Relaxed structures: P-3m1 TiTe2(0001) on Fm-3m Ag(111)

4 cells of TiTe2(0001) on 7 of Ag(111), with [2-1-10] along [2-31]; the film is strained by +1.0% and +1.0% in the plane and −0.8% along its normal. The learned potential PET-MAD placed the film on the substrate, for up to three pairs of terminations. DFT then relaxed up to 6 Å on each side of the interface, with the rest of the substrate held and the rest of the film rigid, and the same atoms of each slab alone.

The strained slab of P-3m1 TiTe2(0001) alone (16 Te and 8 Ti atoms), relaxed in r2SCAN+rVV10:
24
Lattice="-1.4434 7.5003 0 -5.7737 -5.0002 0 0 0 23.04" pbc="T T F"
Te -5.07 -3.994 6.528
Te -2.183 -1.494 6.528
Te -5.791 -0.244 6.528
Te -2.904 2.256 6.528
Ti -3.622 0.177 8.224
Ti -0.737 2.681 8.224
Ti -4.344 3.929 8.222
Ti -1.456 6.431 8.225
Te -4.345 -1.906 9.899
Te -1.459 0.594 9.899
Te -5.068 1.845 9.898
Te -2.181 4.344 9.898
Te -5.058 -3.981 13.085
Te -2.171 -1.481 13.085
Te -5.78 -0.231 13.085
Te -2.893 2.269 13.085
Ti -3.617 0.172 14.776
Ti -0.73 2.672 14.776
Ti -4.338 3.922 14.776
Ti -1.452 6.422 14.776
Te -4.337 -1.903 16.471
Te -1.45 0.597 16.471
Te -5.058 1.847 16.471
Te -2.171 4.348 16.471
